Relaxed structures from a DFT study of an O vacancy near the interface of amorphous HfO2 on amorphous In2O3

They can include metastable forms and reference structures, such as a clean host or a free molecule. Learned potentials proposed many of the starting structures, and made any amorphous part.

A reaction's end (H2Hf40In52O157, charge +2), relaxed in r2SCAN:
251
Lattice="11 0 0 0 11 0 0 0 26.2338" pbc="T T T"
O 7.78 3.665 -0.002
O 10.852 9.483 0.007
Hf 7.694 8.111 0.242
O 9.513 7.125 0.261
O 5.785 9.404 0.302
O 10.994 4.562 0.433
Hf 5.692 5.393 0.362
In 1.84 5.656 0.532
O 3.969 6.35 0.487
In 9.794 0.223 0.638
O 1.034 0.823 0.568
O 7.7 0.88 0.739
O 2.718 3.655 0.983
O 2.743 9.684 1.09
In 4.177 8.222 1.34
In 5.714 0.289 1.424
In 0.757 2.89 1.423
O 3.774 1.248 1.601
O 6.628 7.021 1.622
O 8.661 9.338 1.656
O 9.896 1.967 1.903
In 10.766 8.291 1.881
O 1.603 7.232 2.031
In 7.915 2.83 2.075
O 5.609 4.529 2.142
In 2.12 0.135 2.463
O 6.103 1.957 2.669
In 4.199 3.018 2.723
O 1.035 4.738 2.908
O 8.253 4.643 3.15
O 0.222 10.138 3.062
O 1.373 1.933 3.293
O 4.305 7.457 3.333
O 5.662 10.14 3.277
In 7.535 9.162 3.354
In 6.482 5.919 3.473
In 10.174 5.31 3.623
O 10.072 7.43 3.724
In 2.395 6.388 3.764
In 10.303 1.398 3.933
O 8.269 1.929 4.1
O 3.522 4.475 4.182
O 7.192 7.552 4.508
O 2.708 10.517 4.501
In 6.365 0.9 4.592
O 4.355 1.956 4.667
In 1.598 3.569 4.673
O 10.451 3.393 4.788
In 4.281 9.004 4.81
In 0.826 9.526 5.018
O 7.949 10.384 4.962
O 2.286 7.991 5.247
In 8.287 3.589 5.433
O 6.411 4.991 5.419
O 1.305 5.553 5.567
O 10.779 0.426 5.697
O 9.251 5.473 5.686
In 8.985 7.5 5.653
In 4.819 3.666 5.825
In 3.237 0.812 6.145
O 6.717 2.38 6.214
O 5.139 10.652 6.172
O 1.879 2.515 6.457
O 10.419 8.842 6.477
O 4.656 7.871 6.6
In 9.063 10.518 6.666
In 10.793 4.88 6.99
In 2.655 6.686 6.971
In 6.036 6.298 7.136
O 7.603 7.847 7.211
O 4.202 5.147 7.253
O 9.711 3.044 7.448
In 0.38 1.539 7.543
O 4.256 2.277 7.479
O 1.932 10.829 7.642
In 5.777 9.287 7.846
In 6.058 1.32 7.862
O 1.594 4.971 8.134
O 7.464 10.729 8.052
O 10.147 6.427 8.279
O 10.196 0.043 8.413
In 2.997 3.559 8.512
O 7.326 5.108 8.567
O 1.794 7.655 8.606
In 0.457 9.229 8.584
O 4.766 10.901 9.016
In 8.334 7.088 9.056
O 5.882 7.592 9.101
In 8.763 3.446 9.316
O 1.584 2.094 9.388
In 2.73 0.262 9.623
O 6.7 2.317 9.602
In 0.739 6.043 9.692
O 9.623 8.804 9.681
O 10.475 4.356 10.023
In 8.687 10.761 9.969
In 6.081 4.419 10.124
O 4.095 4.078 10.177
O 1.417 9.913 10.515
O 9.417 1.746 10.63
In 5.676 0.74 10.847
O 6.808 9.978 10.779
In 0.441 2.857 11.06
In 5.829 7.973 11.128
O 7.951 7.212 11.152
O 7.872 4.215 11.252
O 3.698 0.896 11.417
O 1.716 4.711 11.467
O 0.528 7.133 11.456
O 5.747 5.808 11.718
In 9.716 8.227 11.747
In 3.686 5.258 11.935
O 3.74 7.464 11.854
In 2.023 8.61 12.028
O 9.089 10.254 12.097
In 8.348 2.554 12.361
O 6.761 1.198 12.536
O 1.063 1.593 12.74
O 10.275 3.639 12.838
In 7.668 5.749 12.759
In 0.259 5.454 12.865
In 3.164 1.961 13.101
O 5.951 8.762 13.102
In 10.621 0.029 13.218
O 4.467 3.516 13.165
O 0.201 9.017 13.292
In 7.306 10.318 13.306
O 9.483 6.758 13.352
O 3.107 9.109 13.863
O 9.304 1.595 13.996
O 7.279 3.763 14.113
O 3.904 5.874 14.128
O 1.592 3.962 14.224
Hf 4.608 7.818 14.286
O 6.493 6.292 14.47
Hf 0.164 2.666 14.613
O 0.747 6.407 14.659
O 3.694 0.786 14.798
Hf 5.348 4.401 14.771
O 8.697 9.297 14.859
Hf 10.354 7.907 14.983
O 0.477 0.544 15.091
O 6.998 0.527 15.191
In 2.151 10.354 15.198
Hf 8.037 2.409 15.533
Hf 2.358 5.491 15.52
O 9.749 3.76 15.634
O 5.714 8.43 15.845
O 0.988 8.71 15.833
O 3.58 3.854 15.949
Hf 5.105 0.956 16.241
O 5.952 2.776 16.187
O 9.107 6.619 16.162
O 3.195 7.292 16.21
Hf 7.017 7.027 16.417
H 4.514 9.432 16.519
O 9.197 1.115 16.611
O 0.942 2.434 16.575
Hf 8.2 10.336 16.585
O 5.664 5.462 16.651
H 3.945 9.912 16.77
O 10.155 9.838 17.2
Hf 9.372 4.88 17.261
Hf 0.099 0.749 17.438
O 8.015 3.405 17.416
O 1.659 5.076 17.353
Hf 2.061 8.289 17.498
O 1.809 10.448 17.497
O 6.252 10.819 17.467
Hf 2.552 3.158 17.648
O 7.816 8.534 17.622
O 3.781 1.258 17.68
Hf 6.235 4.161 18.009
O 0.374 7.389 18.125
O 7.591 5.785 18.217
O 4.391 3.581 18.54
O 10.531 4.458 18.783
O 1.487 1.619 18.935
Hf 9.854 8.705 18.89
O 8.387 10.472 18.88
O 10.078 1.547 19.081
Hf 6.525 9.713 19.121
O 3.02 9.104 19.174
Hf 2.944 0.172 19.349
O 2.95 6.515 19.322
O 5.783 7.867 19.264
Hf 1.084 5.802 19.414
O 2.097 3.906 19.622
O 8.897 7.345 19.944
O 4.923 10.667 19.939
Hf 0.205 2.92 20.138
O 6.122 4.515 20.089
Hf 7.074 6.458 20.261
O 10.517 9.967 20.252
Hf 3.948 7.737 20.431
Hf 8.889 0.654 20.476
Hf 4.099 3.636 20.529
O 7.163 1.823 20.607
O 0.4 7.446 20.624
O 3.679 1.69 20.751
O 7.144 10.234 21.082
O 0.242 4.907 21.179
O 8.419 5.161 21.243
O 1.925 10.764 21.199
O 9.545 2.523 21.363
O 5.398 6.768 21.453
Hf 5.618 0.765 21.584
Hf 0.83 9.116 21.734
Hf 7.432 3.527 21.839
O 3.186 4.744 21.918
Hf 9.842 6.556 21.869
O 1.068 2.47 21.973
O 2.729 8.082 21.982
O 7.754 7.576 22.067
O 5.353 2.856 22.157
O 9.288 0.141 22.4
O 9.977 8.546 22.638
O 4.223 10.931 22.744
Hf 2.436 1.064 22.82
Hf 8.021 9.567 22.915
Hf 1.299 4.441 23.006
O 6.402 4.853 23.113
O 0.672 6.478 23.147
Hf 10.194 1.806 23.317
Hf 6.364 6.863 23.393
O 6.749 0.366 23.515
O 8.168 2.828 23.541
Hf 4.401 4.41 23.605
O 6.12 8.887 23.644
O 0.777 0.61 23.825
O 2.97 2.834 23.778
O 1.13 9.053 23.813
O 9.273 6.267 23.91
O 4.463 6.465 23.883
O 10.747 3.67 24.009
Hf 2.564 7.318 23.974
O 2.475 5.218 24.492
Hf 4.981 10.31 24.562
Hf 10.449 7.881 24.694
O 8.557 9.007 24.814
O 3.107 0.455 24.862
O 3.482 8.916 24.914
O 9.321 1.158 25.041
Hf 7.387 1.803 25.124
In 9.405 4.77 25.376
O 6.86 6.565 25.367
O 5.018 3.85 25.458
O 5.465 1.097 25.616
O 1.252 7.338 25.593
Hf 1.741 10.124 25.555
In 3.552 2.243 25.878

A reaction's end (H2Hf40In52O157, charge +2), relaxed in r2SCAN:
251
Lattice="11 0 0 0 11 0 0 0 26.2338" pbc="T T T"
O 10.872 9.494 0.024
Hf 7.699 8.153 0.231
Hf 5.588 5.477 0.34
O 9.506 7.142 0.262
O 5.83 9.466 0.254
O 10.99 4.574 0.43
O 3.894 6.447 0.522
In 9.821 0.242 0.622
O 1.067 0.827 0.567
In 1.803 5.701 0.609
O 7.725 0.882 0.729
O 2.724 3.685 0.989
O 2.798 9.673 1.128
In 5.732 0.339 1.393
In 0.771 2.904 1.419
In 4.321 8.282 1.425
O 3.783 1.271 1.59
O 6.508 7.175 1.652
O 8.666 9.34 1.673
O 9.914 1.981 1.886
In 10.721 8.33 1.918
In 7.937 2.856 2.049
O 5.583 4.596 2.11
O 1.515 7.259 2.098
In 2.138 0.146 2.468
O 6.108 2.009 2.643
In 4.195 3.055 2.704
O 1.031 4.754 2.905
O 8.248 4.687 3.096
O 0.208 10.183 3.081
O 5.635 10.139 3.214
O 1.383 1.945 3.291
In 7.498 9.149 3.346
O 4.268 7.464 3.393
In 6.478 5.93 3.467
In 10.164 5.324 3.62
O 10.02 7.443 3.746
In 2.368 6.419 3.8
In 10.304 1.394 3.91
O 8.268 1.947 4.075
O 3.512 4.484 4.184
O 7.157 7.556 4.529
O 2.696 10.523 4.497
In 6.356 0.914 4.554
O 4.352 1.96 4.641
In 1.588 3.582 4.671
O 10.443 3.397 4.76
In 4.25 9.009 4.845
O 7.916 10.396 4.941
In 0.81 9.555 5.041
O 2.251 8.014 5.301
O 6.413 4.982 5.413
In 8.298 3.571 5.451
O 1.293 5.558 5.581
O 10.748 0.442 5.697
O 9.242 5.465 5.69
In 8.962 7.494 5.662
In 4.814 3.668 5.81
In 3.224 0.826 6.122
O 5.127 10.644 6.144
O 6.709 2.366 6.194
O 1.859 2.53 6.463
O 10.387 8.853 6.482
O 4.636 7.857 6.614
In 9.031 10.53 6.651
In 10.778 4.886 7.01
In 2.64 6.69 7.007
In 6.022 6.282 7.137
O 7.587 7.833 7.225
O 4.186 5.134 7.251
O 9.675 3.042 7.425
In 0.354 1.535 7.539
O 4.243 2.266 7.457
O 1.91 10.827 7.594
In 6.04 1.296 7.828
In 5.772 9.27 7.834
O 7.449 10.715 8.049
O 1.577 4.982 8.152
O 10.152 6.459 8.274
O 10.173 0.031 8.406
In 2.962 3.539 8.48
O 7.309 5.098 8.576
In 0.397 9.189 8.577
O 1.783 7.653 8.656
O 4.756 10.873 8.978
In 8.333 7.075 9.066
O 5.841 7.572 9.085
In 8.716 3.411 9.31
O 1.547 2.087 9.379
In 2.705 0.245 9.56
O 6.676 2.307 9.566
In 0.705 6.025 9.728
O 9.6 8.786 9.721
O 10.43 4.338 9.972
In 8.696 10.748 9.982
In 6.046 4.395 10.12
O 4.054 4.035 10.161
O 1.366 9.931 10.47
O 9.388 1.749 10.633
In 5.677 0.718 10.802
O 6.807 9.955 10.777
In 0.392 2.873 11.06
O 7.923 7.192 11.148
In 5.814 7.941 11.095
O 3.69 0.868 11.326
O 7.824 4.18 11.273
O 1.64 4.719 11.492
O 0.464 7.126 11.484
O 5.704 5.798 11.683
In 9.651 8.221 11.827
In 3.638 5.216 11.901
O 3.676 7.418 11.878
In 1.942 8.6 11.939
O 9.09 10.28 12.103
In 8.328 2.532 12.396
O 6.735 1.176 12.508
O 1.055 1.606 12.744
In 7.637 5.737 12.747
O 10.248 3.638 12.85
In 3.172 1.96 12.97
In 0.2 5.495 12.971
O 4.467 3.508 13.104
O 5.893 8.707 13.052
In 10.625 0.009 13.279
O 0.131 8.996 13.348
In 7.25 10.28 13.256
O 9.428 6.728 13.395
O 3.046 9.153 13.666
O 9.321 1.562 14.024
O 3.829 5.806 14.067
Hf 4.424 7.766 14.095
O 7.255 3.663 14.17
O 1.515 4.049 14.245
O 6.411 6.232 14.432
O 3.791 0.878 14.64
Hf 0.166 2.67 14.6
Hf 5.315 4.34 14.762
O 0.68 6.46 14.815
O 8.562 9.229 14.755
O 0.582 0.566 15.141
In 2.326 10.412 15.113
O 6.969 0.479 15.179
Hf 10.35 8.032 15.157
Hf 2.342 5.507 15.533
Hf 8.029 2.312 15.576
O 5.655 8.459 15.646
O 9.725 3.68 15.663
O 1.085 8.88 15.813
O 3.571 3.834 15.928
O 3.254 7.323 16.067
Hf 5.04 0.925 16.225
O 5.937 2.717 16.227
O 9.051 6.532 16.163
Hf 7.04 6.915 16.351
H 5.194 8.825 16.411
H 3.54 9.9 16.475
Hf 8.117 10.186 16.534
O 9.216 0.914 16.615
O 0.936 2.505 16.597
O 5.664 5.402 16.65
O 9.884 9.169 16.958
Hf 9.36 4.825 17.277
O 1.788 5.107 17.41
Hf 2.188 8.424 17.405
Hf 0.126 0.866 17.453
O 8.028 3.314 17.462
O 7.357 8.497 17.503
O 6.176 10.802 17.456
O 3.613 1.183 17.596
Hf 2.583 3.166 17.676
Hf 6.248 4.101 18.016
O 1.321 10.322 18.032
O 0.607 7.399 18.109
O 7.594 5.739 18.196
O 4.434 3.451 18.552
O 10.596 4.499 18.76
O 8.495 10.325 18.804
O 1.494 1.707 18.952
Hf 10.117 8.7 18.966
O 10.065 1.599 19.053
O 3.209 9.075 19.107
Hf 6.539 9.716 19.114
Hf 2.909 0.155 19.386
Hf 1.198 5.835 19.4
O 5.807 7.906 19.418
O 3.108 6.387 19.517
O 2.139 3.926 19.647
O 8.95 7.39 19.823
O 4.947 10.744 19.924
Hf 0.217 2.971 20.142
O 6.134 4.534 20.076
Hf 7.114 6.476 20.24
Hf 8.924 0.616 20.446
O 10.497 10.044 20.389
Hf 4.109 3.669 20.538
Hf 4.003 7.739 20.522
O 7.192 1.835 20.581
O 0.415 7.557 20.585
O 3.658 1.718 20.781
O 7.19 10.266 21.046
O 0.277 4.972 21.164
O 8.455 5.185 21.227
O 1.966 10.753 21.204
O 9.569 2.525 21.341
O 5.446 6.709 21.511
Hf 5.633 0.798 21.557
Hf 7.465 3.533 21.815
Hf 0.851 9.161 21.818
Hf 9.871 6.592 21.866
O 1.089 2.515 21.974
O 3.203 4.748 21.956
O 7.801 7.596 22.012
O 2.742 8.099 22.045
O 5.378 2.878 22.137
O 9.256 0.189 22.407
O 9.992 8.572 22.674
O 4.249 10.952 22.733
Hf 2.475 1.1 22.817
Hf 8.028 9.596 22.905
Hf 1.314 4.479 23.01
O 6.457 4.831 23.148
O 0.658 6.51 23.157
Hf 10.22 1.824 23.291
Hf 6.456 6.841 23.398
O 6.765 0.351 23.51
O 8.189 2.812 23.508
Hf 4.436 4.426 23.609
O 6.141 8.871 23.615
O 0.791 0.597 23.747
O 3.001 2.844 23.802
O 9.235 6.294 23.892
O 1.151 9.052 23.872
O 10.751 3.698 23.995
O 4.544 6.462 23.964
Hf 2.608 7.325 24.029
O 2.494 5.241 24.486
Hf 5.014 10.324 24.542
Hf 10.459 7.896 24.716
O 8.56 9.034 24.817
O 3.117 0.454 24.861
O 3.521 8.929 24.924
O 9.363 1.172 25.029
Hf 7.426 1.808 25.109
In 9.409 4.783 25.36
O 6.883 6.57 25.414
O 5 3.893 25.486
O 5.482 1.138 25.587
O 1.258 7.339 25.614
Hf 1.794 10.108 25.602
In 3.557 2.258 25.876
O 7.832 3.627 26.199

A reaction's end (H2Hf40In52O157, charge +2), relaxed in r2SCAN:
251
Lattice="11 0 0 0 11 0 0 0 26.2338" pbc="T T T"
O 10.867 9.483 0.007
Hf 7.703 8.128 0.232
O 9.512 7.13 0.261
O 5.809 9.438 0.266
O 10.996 4.569 0.432
Hf 5.62 5.446 0.352
O 3.919 6.412 0.508
In 9.819 0.228 0.625
O 1.058 0.824 0.56
In 1.818 5.688 0.582
O 7.721 0.87 0.734
O 2.726 3.672 0.98
O 2.777 9.681 1.091
In 5.727 0.318 1.4
In 0.773 2.896 1.418
In 4.263 8.263 1.393
O 3.784 1.262 1.588
O 6.548 7.114 1.637
O 8.668 9.331 1.665
O 9.913 1.97 1.886
In 10.742 8.315 1.899
In 7.936 2.841 2.06
O 5.594 4.568 2.124
O 1.553 7.253 2.074
In 2.134 0.138 2.454
O 6.11 1.988 2.648
In 4.197 3.038 2.712
O 1.047 4.753 2.908
O 8.264 4.673 3.098
O 0.215 10.168 3.073
O 5.649 10.143 3.237
O 1.391 1.941 3.288
In 7.512 9.154 3.346
O 4.277 7.473 3.371
In 6.503 5.915 3.464
In 10.177 5.314 3.622
O 10.053 7.434 3.737
In 2.38 6.411 3.793
In 10.313 1.388 3.911
O 8.275 1.938 4.083
O 3.52 4.481 4.189
O 7.18 7.548 4.513
O 2.705 10.524 4.495
In 6.366 0.911 4.565
O 4.363 1.96 4.653
In 1.593 3.579 4.677
O 10.451 3.388 4.75
In 4.265 9.01 4.838
In 0.825 9.549 5.035
O 7.929 10.39 4.95
O 2.272 8.008 5.291
O 6.43 4.979 5.413
In 8.32 3.565 5.462
O 1.301 5.555 5.59
O 10.763 0.439 5.697
O 9.265 5.464 5.696
In 8.984 7.494 5.65
In 4.825 3.671 5.816
In 3.234 0.826 6.13
O 6.724 2.366 6.203
O 5.136 10.646 6.157
O 1.873 2.531 6.466
O 10.406 8.852 6.479
O 4.654 7.862 6.622
In 9.046 10.525 6.654
In 10.792 4.906 7.038
In 2.655 6.693 7.007
In 6.051 6.287 7.129
O 7.612 7.846 7.202
O 4.21 5.143 7.261
O 9.691 3.049 7.423
In 0.372 1.542 7.543
O 4.255 2.276 7.466
O 1.923 10.836 7.612
In 6.053 1.31 7.842
In 5.787 9.274 7.837
O 7.46 10.72 8.061
O 1.607 4.999 8.166
O 10.148 6.464 8.309
O 10.182 0.044 8.407
In 2.994 3.557 8.504
O 7.32 5.101 8.576
O 1.776 7.669 8.636
In 0.407 9.209 8.582
O 4.769 10.886 8.994
In 8.315 7.1 9.078
O 5.944 7.584 9.098
In 8.741 3.426 9.309
O 1.58 2.096 9.394
In 2.717 0.25 9.582
O 6.698 2.316 9.582
In 0.73 6.05 9.74
O 9.601 8.802 9.72
O 10.478 4.33 9.943
In 8.69 10.757 9.976
In 6.073 4.42 10.141
O 4.088 4.022 10.197
O 1.376 9.939 10.495
O 9.409 1.744 10.647
In 5.681 0.735 10.812
O 6.805 9.967 10.826
In 0.433 2.901 11.069
In 5.779 7.931 11.125
O 7.932 7.206 11.182
O 7.873 4.226 11.254
O 3.7 0.821 11.385
O 1.658 4.752 11.501
O 0.482 7.158 11.505
O 3.674 7.381 11.496
O 5.736 5.776 11.764
In 9.681 8.227 11.819
In 3.655 5.253 11.914
In 2.052 8.567 11.9
O 9.103 10.253 12.094
In 8.334 2.571 12.371
O 6.748 1.207 12.511
O 1.078 1.631 12.76
O 10.264 3.667 12.837
In 7.672 5.762 12.787
In 3.2 1.903 13.043
In 0.222 5.512 12.979
O 5.925 8.705 13.101
In 10.599 0.076 13.205
O 4.427 3.497 13.175
In 7.263 10.292 13.235
O 9.466 6.803 13.429
O 0.279 9.109 13.416
O 3.171 8.95 13.7
O 9.312 1.609 13.998
O 7.261 3.752 14.134
O 3.882 5.876 14.104
O 1.507 4.071 14.272
Hf 4.688 7.765 14.385
O 6.458 6.291 14.5
Hf 0.168 2.684 14.619
O 3.687 0.677 14.71
Hf 5.316 4.385 14.774
O 0.714 6.514 14.771
O 8.62 9.281 14.775
In 2.111 10.234 14.861
O 0.522 0.537 15.109
O 6.965 0.521 15.144
Hf 10.394 8.07 15.166
Hf 8.024 2.374 15.543
Hf 2.345 5.554 15.547
O 9.728 3.739 15.638
O 3.56 3.87 15.944
O 5.759 8.438 15.907
O 1.173 8.775 15.92
Hf 5.054 0.933 16.199
O 5.925 2.745 16.183
O 9.117 6.633 16.22
O 3.268 7.288 16.243
Hf 7.037 6.991 16.456
Hf 8.117 10.285 16.51
O 9.179 1.02 16.59
O 0.916 2.431 16.588
H 4.309 9.45 16.554
O 5.663 5.427 16.668
H 3.753 9.949 16.749
O 10.058 9.586 16.948
Hf 9.37 4.86 17.264
Hf 0.121 0.732 17.414
O 8.011 3.368 17.42
O 1.643 5.076 17.357
O 6.188 10.792 17.412
O 3.673 1.188 17.587
Hf 2.159 8.291 17.618
Hf 2.54 3.175 17.65
O 7.764 8.512 17.658
O 1.569 10.348 17.903
Hf 6.228 4.112 18.012
O 0.402 7.419 18.133
O 7.589 5.75 18.22
O 4.402 3.464 18.549
O 10.529 4.457 18.788
Hf 9.81 8.695 18.815
O 8.399 10.478 18.798
O 1.514 1.7 18.932
O 10.111 1.522 19.056
Hf 6.506 9.746 19.107
O 2.906 6.613 19.242
O 3.278 9.135 19.177
O 5.818 7.894 19.347
Hf 2.931 0.19 19.382
Hf 1.065 5.816 19.416
O 2.124 3.966 19.628
O 8.967 7.283 19.904
O 4.984 10.849 19.885
Hf 0.221 2.922 20.135
O 6.113 4.512 20.073
Hf 7.101 6.449 20.249
O 10.441 9.914 20.246
Hf 8.915 0.627 20.446
Hf 4.096 3.629 20.538
Hf 3.968 7.691 20.47
O 7.193 1.825 20.6
O 0.454 7.423 20.671
O 3.613 1.713 20.825
O 7.169 10.235 21.05
O 0.242 4.902 21.186
O 8.425 5.149 21.249
O 1.9 10.747 21.184
O 9.567 2.498 21.338
O 5.417 6.702 21.468
Hf 5.643 0.787 21.585
Hf 0.807 9.113 21.74
Hf 7.449 3.514 21.836
O 3.202 4.771 21.915
Hf 9.857 6.544 21.87
O 1.075 2.473 21.974
O 7.768 7.576 22.026
O 2.742 8.075 21.996
O 5.37 2.857 22.145
O 9.305 0.131 22.383
O 9.978 8.532 22.647
O 4.239 10.912 22.717
Hf 2.463 1.064 22.806
Hf 8.029 9.564 22.896
Hf 1.307 4.439 23.014
O 6.428 4.826 23.143
O 0.648 6.458 23.188
Hf 10.217 1.791 23.296
Hf 6.419 6.837 23.394
O 6.766 0.345 23.499
O 8.193 2.8 23.519
Hf 4.414 4.42 23.606
O 6.134 8.865 23.622
O 0.797 0.595 23.804
O 2.983 2.837 23.771
O 1.134 9.036 23.816
O 9.231 6.267 23.905
O 4.509 6.465 23.919
O 10.755 3.66 24.008
Hf 2.584 7.314 23.99
O 2.496 5.222 24.482
Hf 5.002 10.305 24.543
Hf 10.457 7.871 24.699
O 3.127 0.452 24.849
O 8.559 9.007 24.805
O 3.497 8.921 24.896
O 9.346 1.135 25.022
Hf 7.419 1.792 25.117
In 9.412 4.76 25.362
O 6.867 6.562 25.394
O 5.002 3.878 25.473
O 5.482 1.115 25.588
O 1.265 7.344 25.603
Hf 1.766 10.112 25.552
In 3.557 2.248 25.87
O 7.822 3.621 26.207

A reaction's end (H2Hf40In52O157, charge +2), relaxed in HSE06:
251
Lattice="11 0 0 0 11 0 0 0 26.2338" pbc="T T T"
O 10.861 9.497 0.039
O 9.496 7.163 0.301
Hf 7.693 8.13 0.263
O 5.78 9.457 0.29
O 10.989 4.535 0.425
Hf 5.554 5.51 0.362
O 3.852 6.456 0.529
In 9.815 0.237 0.633
O 1.046 0.844 0.569
In 1.771 5.681 0.631
O 7.729 0.85 0.73
O 2.714 3.673 0.99
O 2.743 9.706 1.115
In 5.731 0.344 1.405
In 0.767 2.887 1.421
In 4.231 8.304 1.391
O 3.786 1.284 1.607
O 6.499 7.126 1.642
O 8.639 9.325 1.709
O 9.91 1.953 1.913
In 10.711 8.33 1.933
In 7.955 2.849 2.047
O 5.579 4.609 2.125
O 1.491 7.242 2.093
In 2.12 0.159 2.47
O 6.128 2.019 2.633
In 4.212 3.068 2.705
O 1.028 4.752 2.905
O 8.302 4.7 3.014
O 0.219 10.163 3.088
O 5.652 10.205 3.249
O 1.365 1.95 3.295
In 6.585 5.9 3.443
O 4.193 7.576 3.363
In 7.479 9.199 3.379
In 10.177 5.317 3.625
In 2.361 6.451 3.799
O 10.063 7.422 3.765
In 10.302 1.436 3.942
O 8.274 2.006 4.104
O 3.507 4.502 4.173
O 7.207 7.552 4.487
O 2.677 10.558 4.514
In 6.361 0.957 4.56
O 4.371 2.002 4.646
In 1.605 3.597 4.66
O 10.466 3.418 4.794
In 4.219 9.053 4.848
In 0.802 9.57 5.041
O 7.911 10.444 4.956
O 2.236 8.034 5.312
O 6.43 4.997 5.406
In 8.318 3.567 5.522
O 1.314 5.567 5.58
O 10.733 0.453 5.701
O 9.244 5.463 5.683
In 8.981 7.49 5.651
In 4.817 3.711 5.801
In 3.229 0.863 6.121
O 6.709 2.385 6.211
O 5.105 10.679 6.151
O 1.85 2.532 6.446
O 10.376 8.87 6.472
O 4.651 7.899 6.595
In 9.03 10.533 6.659
In 10.796 4.892 6.988
In 2.637 6.708 6.997
In 6.022 6.319 7.122
O 4.19 5.183 7.224
O 7.601 7.823 7.206
O 4.244 2.316 7.447
O 9.681 3.068 7.446
In 0.365 1.54 7.539
O 1.919 10.864 7.611
In 6.032 1.326 7.834
In 5.76 9.31 7.824
O 7.444 10.737 8.038
O 1.574 4.982 8.152
O 10.142 6.424 8.272
O 10.178 0.045 8.403
In 2.966 3.561 8.486
O 7.303 5.122 8.585
O 1.75 7.652 8.623
In 0.419 9.224 8.584
In 8.345 7.09 9.041
O 4.763 10.912 8.974
O 5.837 7.627 9.068
In 8.728 3.436 9.331
O 1.554 2.108 9.383
In 2.72 0.276 9.565
O 6.67 2.329 9.567
In 0.692 6.028 9.714
O 9.62 8.799 9.708
O 10.431 4.348 10.011
In 8.702 10.755 9.98
O 4.065 4.096 10.135
In 6.055 4.412 10.116
O 1.423 9.923 10.454
O 9.377 1.761 10.631
In 5.698 0.732 10.799
O 6.819 9.976 10.756
In 0.404 2.886 11.071
O 7.938 7.21 11.116
In 5.835 7.956 11.074
O 3.718 0.908 11.311
O 7.815 4.184 11.291
O 1.649 4.73 11.502
O 0.47 7.129 11.467
O 5.71 5.825 11.661
In 9.667 8.226 11.808
In 3.645 5.222 11.899
O 3.672 7.417 11.887
In 1.942 8.595 11.935
O 9.102 10.273 12.098
In 8.332 2.537 12.403
O 6.763 1.16 12.5
O 1.067 1.609 12.736
In 7.639 5.768 12.716
O 10.257 3.639 12.854
In 3.185 1.944 12.974
In 0.205 5.496 12.962
O 5.9 8.713 13.026
O 4.446 3.514 13.095
In 10.622 0.009 13.285
O 0.137 9.006 13.333
In 7.264 10.276 13.255
O 9.433 6.732 13.362
O 3.046 9.167 13.65
O 9.328 1.558 14.019
O 3.843 5.807 14.069
Hf 4.417 7.772 14.062
O 7.242 3.615 14.177
O 1.504 4.059 14.257
O 6.439 6.199 14.415
O 3.787 0.872 14.643
Hf 0.167 2.671 14.597
O 8.572 9.23 14.749
Hf 5.322 4.327 14.755
O 0.685 6.467 14.79
O 0.596 0.567 15.126
Hf 10.35 8.024 15.146
In 2.323 10.403 15.106
O 6.97 0.459 15.185
Hf 2.345 5.508 15.527
Hf 8.027 2.293 15.579
O 5.656 8.424 15.62
O 9.717 3.656 15.67
O 1.073 8.887 15.811
O 3.574 3.841 15.927
O 3.236 7.333 16.053
Hf 5.037 0.906 16.23
O 5.933 2.698 16.235
O 9.051 6.509 16.155
Hf 7.042 6.895 16.339
H 5.207 8.807 16.378
H 3.549 9.901 16.461
Hf 8.121 10.167 16.539
O 9.225 0.89 16.613
O 0.941 2.497 16.594
O 5.675 5.383 16.631
O 9.869 9.125 16.963
Hf 9.352 4.806 17.277
O 1.79 5.104 17.405
Hf 2.18 8.428 17.402
Hf 0.133 0.866 17.454
O 8.02 3.3 17.46
O 7.331 8.483 17.491
O 6.174 10.781 17.453
O 3.616 1.176 17.598
Hf 2.585 3.164 17.67
Hf 6.244 4.088 18.009
O 1.333 10.326 18.02
O 0.611 7.398 18.119
O 7.588 5.721 18.189
O 4.432 3.444 18.556
O 10.597 4.484 18.752
O 8.488 10.301 18.806
O 1.499 1.702 18.947
Hf 10.101 8.671 18.975
O 10.073 1.576 19.058
O 3.213 9.072 19.097
Hf 6.534 9.698 19.113
Hf 2.908 0.148 19.39
Hf 1.194 5.821 19.395
O 5.805 7.893 19.433
O 3.092 6.395 19.523
O 2.141 3.918 19.641
O 8.92 7.379 19.833
O 4.949 10.728 19.933
Hf 0.22 2.956 20.142
O 6.132 4.518 20.074
Hf 7.104 6.458 20.257
O 10.494 10.019 20.386
Hf 8.928 0.592 20.452
Hf 4.113 3.648 20.54
Hf 3.992 7.74 20.525
O 7.2 1.815 20.604
O 0.384 7.537 20.587
O 3.659 1.698 20.787
O 7.193 10.248 21.049
O 0.273 4.944 21.155
O 8.449 5.165 21.238
O 1.961 10.733 21.209
O 9.584 2.483 21.345
O 5.43 6.705 21.514
Hf 5.643 0.775 21.565
Hf 7.452 3.519 21.831
Hf 0.837 9.139 21.825
Hf 9.868 6.569 21.884
O 1.096 2.493 21.972
O 3.206 4.722 21.953
O 7.793 7.561 22.044
O 2.724 8.097 22.045
O 5.381 2.861 22.134
O 9.261 0.155 22.411
O 9.981 8.54 22.686
O 4.251 10.948 22.745
Hf 2.489 1.094 22.811
Hf 8.019 9.573 22.917
Hf 1.32 4.461 22.995
O 6.439 4.827 23.146
O 0.679 6.491 23.122
Hf 10.225 1.791 23.29
Hf 6.412 6.84 23.408
O 6.762 0.33 23.517
O 8.196 2.788 23.51
Hf 4.42 4.418 23.622
O 6.121 8.868 23.616
O 0.812 0.576 23.758
O 3.01 2.832 23.805
O 9.283 6.254 23.929
O 1.12 9.027 23.887
O 10.764 3.661 23.984
O 4.513 6.458 23.969
Hf 2.572 7.31 24.036
O 2.49 5.222 24.468
Hf 4.997 10.315 24.558
Hf 10.437 7.881 24.742
O 8.534 9 24.826
O 3.128 0.47 24.872
O 3.479 8.938 24.929
O 9.372 1.138 25.027
Hf 7.439 1.774 25.114
In 9.43 4.71 25.338
O 6.856 6.57 25.413
O 4.998 3.905 25.501
O 5.489 1.126 25.599
O 1.219 7.276 25.607
Hf 1.761 10.15 25.576
In 3.575 2.264 25.887
O 7.877 3.57 26.194
